Relaxed structures from a DFT study of the gas-phase reaction MoH2Cp2 + SiH3OH → MoH(OSiH3)Cp2 + H2; second reactant: a molecular model of a lone silanol, in its smallest model, surface modeled: silica

They can include metastable forms and fragments. Learned potentials proposed many of the starting structures.

The reactants' complex (10 C, 16 H, 1 Mo, 1 O and 1 Si atoms, singlet), relaxed in ωB97X-D3(BJ):
29
pbc="F F F"
Mo 0.01 0.018 -0.743
C 1.131 -1.873 -1.109
H 2.205 -1.889 -1.288
C 0.118 -1.776 -2.119
H 0.271 -1.704 -3.194
C -1.14 -1.859 -1.457
H -2.116 -1.82 -1.936
C -0.909 -1.991 -0.062
H -1.677 -2.065 0.706
C 0.498 -2.001 0.171
H 0.986 -2.151 1.132
C 1.97 1.041 -1.023
H 2.89 0.493 -1.216
C 1.481 1.417 0.271
H 1.958 1.234 1.232
C 0.288 2.169 0.059
H -0.336 2.599 0.84
C 0.044 2.254 -1.338
H -0.796 2.764 -1.805
C 1.077 1.552 -2.022
H 1.186 1.466 -3.101
H -1.422 0.451 -1.481
H -1.118 0.307 0.462
O 0.114 -0.118 2.859
H 0.166 -0.106 1.883
Si -1.375 0.301 3.42
H -2.438 -0.629 2.944
H -1.305 0.236 4.901
H -1.761 1.682 3.014
